Relaxed structures: amorphous Si64Al20Ge16 oxide

A learned potential made each cell by melting and quenching, and DFT then relaxed it at 0 K.

A cell of the glass, with its volume free (Al6Ge6O65Si22), relaxed in r2SCAN+rVV10:
99
Lattice="11.3338 0 0 0 11.3338 0 0 0 11.3338" pbc="T T T"
O 7.107 10.547 0.084
Ge 5.563 11.289 0.228
O 9.727 10.321 0.327
Si 8.318 9.54 0.445
O 3.611 2.402 0.502
O 3.504 7.148 0.702
O 7.834 3.916 0.787
O 10.397 1.39 1.046
O 5.242 0.719 1.742
O 9.665 5.757 1.764
O 7.97 8.941 1.918
Si 4.03 1.806 1.965
Si 4.209 7.096 2.149
O 5.383 8.201 2.093
Al 8.68 4.336 2.213
O 4.806 5.667 2.47
O 2.786 0.993 2.604
Si 10.195 1.6 2.639
O 10.796 8.189 2.625
Si 10.49 6.576 2.829
O 9.512 2.999 2.933
Si 6.683 8.725 2.877
O 4.483 2.904 3.006
O 0.617 5.851 3.03
O 1.292 10.305 3.067
O 9.36 0.298 3.249
O 3.044 7.465 3.268
O 0.321 1.492 3.359
O 7.578 5.01 3.421
Si 1.593 0.519 3.54
Al 4.671 4.451 3.645
O 6.194 10.108 3.564
Ge 0.221 9.198 3.829
O 7.131 7.631 3.996
Ge 1.881 6.422 4.059
O 9.591 6.541 4.235
Si 7.977 6.289 4.252
O 3.036 4.998 4.474
Si 9.369 11.103 4.791
O 0.993 7.93 4.904
O 10.659 10.127 5.01
Si 6.57 10.662 5.028
O 1.935 0.468 5.125
O 6.639 0.948 5.217
O 5.449 4.529 5.163
O 8.113 10.158 5.221
O 9.236 1.109 5.721
O 1.09 5.616 5.738
O 7.601 5.937 5.896
O 7.616 3.273 6.074
Ge 2.447 4.462 6.085
O 5.539 10.041 6.087
Si 7.761 1.668 6.169
O 2.485 2.764 6.155
Si 6.593 4.511 6.241
Al 0.317 7.132 6.372
Si 2.349 1.164 6.52
O 10.024 7.508 6.719
O 3.775 0.505 6.964
O 3.147 9.224 6.953
Si 4.328 10.306 7.115
Ge 8.685 6.61 7.265
O 3.025 5.105 7.636
O 1.272 0.961 7.709
O 7.48 1.208 7.712
O 5.958 4.745 7.673
O 9.132 5.043 7.77
O 1.27 7.3 7.845
O 9.831 2.629 8.338
O 0.318 4.581 8.329
O 7.663 7.527 8.291
Al 2.215 8.72 8.321
Al 1.563 5.694 8.619
O 4.93 10.061 8.616
Si 10.151 4.175 8.701
Al 4.56 4.562 8.669
Ge 8.321 1.997 9.016
O 1.427 10.019 9.057
Si 1.332 0.274 9.21
O 3.941 3.064 9.202
O 7.383 3.341 9.617
O 3.408 8.115 9.603
O 2.63 0.893 9.948
O 4.508 5.725 9.936
Si 7.366 7.407 9.899
Si 4.736 9.116 9.894
O 0.008 0.572 10.084
O 5.919 8.072 10.124
O 9.68 4.473 10.231
O 1.916 6.059 10.234
O 8.761 0.954 10.308
O 5.289 1.114 10.289
Si 3.848 1.91 10.29
O 7.43 5.884 10.364
Si 3.365 6.639 10.541
Si 8.075 4.421 10.647
O 8.414 8.312 10.724
Si 10.095 0.474 11.094
O 4.434 9.972 11.218

A cell of the glass, with its volume free (Al8Ge5O66Si22), relaxed in r2SCAN+rVV10:
101
Lattice="11.3875 0 0 0 11.3875 0 0 0 11.3875" pbc="T T T"
Al 10.455 6.356 0.048
O 2.969 11.027 0.05
O 9.334 10.276 0.189
O 9.828 7.805 0.674
Si 4.376 11.324 0.746
O 0.422 0.755 0.76
Si 8.638 8.894 0.768
Si 11.306 2.222 1.047
O 9.707 2.61 1.19
O 3.279 8.003 1.288
O 0.145 5.888 1.384
O 4.379 1.335 1.533
O 4.9 10.084 1.784
O 0.844 3.097 2
O 7.906 9.289 2.122
O 6.158 3.252 2.164
O 0.638 8.744 2.302
O 6.733 0.651 2.391
Si 3.744 9.018 2.417
Si 5.613 1.8 2.534
O 8.243 5.391 2.643
Al 0.57 4.627 2.689
Al 6.68 10.361 2.687
Ge 0.394 7.116 2.76
O 2.639 10.1 2.977
Al 7.165 4.105 3.266
O 1.416 5.921 3.525
O 10.209 7.14 3.522
Si 1.136 9.762 3.495
O 0.111 11.012 3.583
Si 9.29 5.847 3.749
O 4.387 8.23 3.652
O 10.45 4.501 3.772
O 4.956 1.833 4.043
O 8.328 2.965 3.991
O 6.183 10.006 4.287
O 10.861 1.933 4.512
Si 9.777 3.135 4.571
O 6.307 4.874 4.581
Si 10.718 0.323 4.841
Si 5.42 8.712 4.827
O 9.096 0.118 4.874
O 1.162 8.973 4.911
O 6.452 7.519 5.055
O 8.602 6.01 5.202
Si 6.956 6.048 5.434
Si 5.163 1.432 5.574
O 6.671 0.934 5.835
O 4.127 0.27 6.027
O 9.732 3.626 6.1
Si 8.117 0.333 6.153
O 4.571 9.043 6.17
O 11.348 11.1 6.201
Al 1.005 9.731 6.466
O 4.865 2.694 6.576
O 7.943 10.212 6.798
Si 3.969 10.328 6.941
O 6.704 5.967 7.032
O 11.264 5.487 7.059
O 8.773 1.309 7.264
O 2.428 10.131 7.327
Si 10.247 4.244 7.444
O 0.563 8.351 7.816
Si 5.167 3.104 8.1
Ge 0.708 6.541 8.091
O 2.377 6.149 8.174
O 11.036 3.095 8.292
O 6.711 3.551 8.321
O 9.111 4.946 8.329
Si 7.898 9.857 8.348
O 4.828 10.469 8.327
Ge 7.379 5.161 8.388
O 4.211 4.298 8.614
O 6.961 8.608 8.641
Al 8.654 1.418 8.968
O 9.384 9.623 9.005
O 4.998 1.813 9.09
O 7.373 11.349 9.089
Si 2.972 5.064 9.297
Ge 5.573 0.212 9.362
Si 0.737 2.775 9.452
O 1.751 4.01 9.474
O 1.453 1.365 9.589
Ge 0.928 8.618 9.618
O 10.037 0.68 9.716
O 7.039 6.162 9.755
O 0.061 6.971 9.847
Si 6.607 7.722 9.988
O 8.486 2.724 10.104
O 2.514 8.525 10.071
O 0.295 10.151 10.229
Si 10.021 10.568 10.179
O 5.102 7.882 10.395
O 3.23 5.827 10.659
O 11.204 2.992 10.848
Al 1.456 0.19 10.877
Al 3.579 7.492 11.045
O 5.568 11.238 11.03
Si 9.487 3.39 11.134
O 9.518 4.971 11.1
O 7.534 8.382 11.109

A cell of the glass, with its volume free (Al6Ge6O65Si22), relaxed in r2SCAN+rVV10:
99
Lattice="11.1172 0 0 0 11.1172 0 0 0 11.1172" pbc="T T T"
O 2.827 0.801 0.413
O 0.146 1.373 0.686
O 7.396 4.588 0.778
Ge 1.298 0.028 0.893
O 3.046 3.537 1.044
Si 6.614 1.426 1.089
O 4.813 8.375 1.134
O 5.091 1.931 1.31
Si 3.478 2.006 1.291
Si 8.553 3.59 1.294
O 9.457 7.926 1.336
O 6.721 11.055 1.653
O 7.699 2.345 1.879
O 3.575 6.076 1.918
O 9.638 4.248 2.277
Si 4.057 7.571 2.33
Al 2.822 4.594 2.425
O 1.158 10.506 2.526
O 2.709 8.402 2.589
O 2.811 1.693 2.778
O 1.147 4.739 2.805
O 7.722 8.983 2.818
Al 8.888 7.662 2.989
Si 7.147 10.431 3.065
Si 10.739 4.913 3.273
O 7.582 6.536 3.257
O 10.394 6.539 3.424
Si 1.938 9.463 3.53
O 5.036 7.527 3.614
O 8.274 0.259 3.783
O 5.782 10.287 3.931
O 3.77 3.775 3.957
Si 3.29 2.193 4.215
Si 6.378 6.848 4.276
O 3.094 10.265 4.359
O 0.969 8.664 4.534
O 4.524 1.293 4.724
O 10.543 4.219 4.732
O 5.9 5.445 4.843
O 9.317 8.389 4.759
Si 4.556 10.77 4.827
Al 10.86 7.508 4.891
Si 8.241 0.619 5.37
O 2.179 2.23 5.382
Al 4.63 4.525 5.404
O 6.874 7.825 5.514
O 7.214 1.827 5.552
Si 8.171 8.695 5.917
O 9.661 1.142 6.04
O 7.861 10.282 6.038
O 3.186 5.219 6.1
Si 10.034 4.844 6.157
O 10.587 6.368 6.16
O 8.496 4.429 6.382
O 4.805 10.292 6.355
Al 7.367 3.145 6.659
O 5.596 3.814 6.824
Si 2.173 1.777 6.941
O 1.041 0.654 7.154
O 3.607 1.228 7.381
O 10.817 4.159 7.429
O 8.797 8.243 7.37
Ge 10.465 0.786 7.542
Ge 3.13 5.968 7.612
O 3.436 7.659 7.58
Si 4.396 10.995 7.749
O 2.014 3.087 7.886
O 7.405 2.28 8.193
O 9.707 10.519 8.198
Si 9.886 8.93 8.349
O 0.302 8.453 8.376
Si 0.879 4.055 8.466
O 5.712 0.208 8.616
Ge 5.414 4.114 8.594
O 1.62 5.597 8.613
O 3.357 10.055 8.583
O 10.485 1.909 8.876
O 4.155 5.288 8.869
Si 3.591 8.517 8.959
Si 6.371 1.577 9.19
O 6.897 4.804 9.189
O 5.1 2.629 9.42
O 5.049 8.422 9.613
O 2.477 7.851 9.999
O 9.669 8.697 9.996
O 0.655 3.821 10.064
Al 0.552 8.456 10.147
O 8.482 6.459 10.419
Ge 10.736 2.415 10.525
Ge 1.892 6.13 10.498
O 7.003 1.32 10.643
Si 7.184 5.52 10.613
O 0.922 9.955 10.857
O 9.283 3.153 11.032
O 5.89 6.404 10.998
O 0.401 6.846 11.004
Si 5.757 8.011 11.008
O 7.234 8.668 11.05
Si 8.688 7.937 11.063

A cell of the glass, with its volume free (Al8Ge5O66Si22), relaxed in r2SCAN+rVV10:
101
Lattice="11.4498 0 0 0 11.4498 0 0 0 11.4498" pbc="T T T"
O 7.002 2.441 0.095
O 1.137 6.439 0.313
O 7.615 0.09 0.393
O 3.752 1.755 0.362
Si 2.413 2.588 0.498
O 9.342 9.733 0.692
Si 7.735 10 0.703
O 10.265 2.633 0.82
O 7.464 5.037 0.791
O 4.769 10.845 1.163
O 0.414 9.96 1.845
Si 10.323 10.321 1.848
O 3.191 6.149 1.948
Si 1.562 6.292 1.915
O 2.051 2.698 2.05
O 8.089 7.255 2.114
O 10.071 0.398 2.23
Si 7.453 5.771 2.189
Si 10.054 2.023 2.279
O 4.859 8.187 2.315
O 7.196 9.81 2.293
O 0.797 4.934 2.381
Al 5.242 9.857 2.494
O 5.875 5.752 2.706
O 8.559 2.367 2.803
Si 4.442 6.747 2.811
O 1.063 7.474 2.864
Si 1.123 3.527 3.103
O 9.861 9.257 3.136
O 8.385 4.945 3.212
Ge 8.201 8.604 3.206
O 11.209 2.65 3.273
Al 0.439 8.99 3.307
Si 8.093 3.493 3.854
O 4.919 10.409 4.047
O 6.492 3.484 4.216
O 1.971 3.863 4.439
O 4.254 6.371 4.356
Al 5.591 5.217 4.599
O 7.46 8.504 4.717
O 0.473 9.811 4.793
O 2.698 11.394 5.072
O 8.973 3.206 5.168
Si 4.308 11.128 5.347
O 6.959 5.958 5.353
O 5.036 1.109 5.485
O 4.522 4.026 5.506
Al 5.685 2.636 5.642
Si 2.887 4.07 5.77
Ge 1.22 10.949 5.846
Si 7.217 7.42 5.963
O 0.552 1.106 6.223
O 2.711 2.723 6.639
Si 8.521 2.777 6.649
O 2.517 5.427 6.57
O 8.716 7.481 6.678
O 4.337 10.249 6.675
O 6.935 2.854 6.831
O 6.015 7.944 6.816
O 9.117 1.358 7.097
Si 1.316 2.14 7.224
O 0.97 10.201 7.436
O 0.425 3.447 7.483
O 9.258 3.882 7.618
Al 4.72 8.837 7.554
O 3.333 7.734 7.784
Si 2.927 6.214 7.946
O 6.765 5.545 8.254
Ge 9.32 7.644 8.292
Al 10.841 4.463 8.352
O 9.83 10.75 8.377
Si 11.259 9.989 8.534
Si 9.317 0.821 8.607
O 1.83 1.348 8.56
Al 8.287 4.93 8.634
O 10.839 8.422 8.58
O 4.118 5.371 8.667
O 9.803 5.957 8.669
O 1.597 5.919 8.951
O 5.535 9.284 9.05
Si 5.563 5.577 9.335
O 7.909 0.949 9.392
O 10.426 1.655 9.431
O 8.043 8.076 9.363
Ge 1.638 0.35 9.944
Si 6.498 8.351 9.879
O 0.438 10.549 9.948
O 8.398 4.048 10.088
O 11.388 4.2 10.09
O 5.742 6.942 10.19
O 5.514 0.592 10.349
O 5.746 4.351 10.382
Ge 1.372 5.23 10.541
O 3.065 11.057 10.548
Si 7.003 1.056 10.718
Al 10.989 2.57 10.753
O 1.175 1.721 11.136
Si 7.152 3.965 11.089
O 2.465 4.018 11.182
O 6.825 9.015 11.33
Si 4.306 0.273 11.376

A cell of the glass, with its volume free (Al6Ge6O65Si22), relaxed in r2SCAN+rVV10:
99
Lattice="11.6361 0 0 0 11.6361 0 0 0 11.6361" pbc="T T T"
Si 9.885 1.683 0.057
O 5.878 8.425 0.061
O 9.009 0.446 0.641
Si 3.957 11.527 0.744
O 1.279 7.945 1.034
Si 7.573 11.477 1.062
O 10.908 2.191 1.204
Si 8.347 5.882 1.349
O 2.588 0.473 1.355
Si 0.318 3.415 1.392
Si 6.658 8.56 1.451
O 7.511 9.938 1.627
O 9.907 6.132 1.674
O 7.603 7.277 1.653
O 1.792 2.927 1.776
O 4.962 11.357 2.002
O 7.096 1.02 2.099
O 7.785 4.661 2.275
Si 2.645 1.735 2.396
O 4.196 2.258 2.465
O 11.439 4.315 2.629
Si 1.569 7.729 2.595
O 5.487 8.329 2.614
O 5.279 5.231 2.762
Ge 5.542 1.216 2.903
O 2.976 7.005 2.897
Si 10.828 5.767 2.966
Al 4.624 6.756 3.135
O 0.362 6.832 3.194
Si 6.571 4.463 3.322
O 1.525 9.202 3.263
O 2.089 1.308 3.828
O 6.393 2.905 3.824
O 9.899 5.757 4.292
Al 5.335 9.033 4.265
O 3.76 9.56 4.581
O 6.652 10.107 4.557
O 5.284 0.871 4.65
O 6.94 5.152 4.747
Si 2.167 9.49 4.726
O 5.388 7.283 4.838
Si 1.628 0.819 5.294
O 8.047 7.398 5.346
O 1.577 10.851 5.33
O 0.102 1.333 5.541
Si 6.676 6.536 5.535
Al 6.118 2.464 5.577
Si 9.491 6.632 5.594
O 1.677 8.252 5.656
Ge 6.043 11.241 5.704
O 10.655 7.694 5.919
O 4.702 3.064 6.299
O 6.946 0.955 6.404
O 2.705 1.335 6.39
Si 0.519 7.595 6.559
O 7.382 3.286 6.755
O 11.232 3.801 6.775
O 2.269 3.903 6.758
O 0.861 6.049 6.773
O 5.251 10.257 6.844
O 9.225 5.629 6.861
Ge 11.074 2.075 6.972
Si 3.329 2.713 7.04
O 6.503 6.052 7.09
Si 0.924 4.557 7.344
O 9.522 1.559 7.489
Ge 7.774 4.87 7.457
Al 7.853 1.801 7.694
O 0.494 8.321 7.986
O 2.547 10.059 8.105
O 0.597 1.786 8.245
Al 4.255 10.127 8.245
O 3.547 2.523 8.632
Si 1.177 9.549 8.77
O 0.048 10.718 8.801
O 4.634 0.067 9.046
O 0.973 4.509 8.966
O 8 4.324 9.091
O 7.057 1.533 9.224
O 4.845 8.976 9.376
Ge 0.392 0.624 9.514
Al 3.369 1.232 9.71
O 10.319 5.121 10.046
Ge 5.948 0.608 10.121
O 1.908 0.645 10.335
Si 0.289 5.089 10.298
O 1.41 9.076 10.302
O 10.655 1.075 10.436
Si 8.908 4.445 10.44
O 0.971 6.515 10.545
Si 4.501 8.771 10.912
O 9.038 2.983 11.149
O 4.498 1.123 11.233
O 3.395 7.6 11.158
Si 1.766 7.766 11.16
O 6.729 11.272 11.295
O 8.138 5.45 11.448
O 0.496 4.179 11.615
O 3.88 10.157 11.564
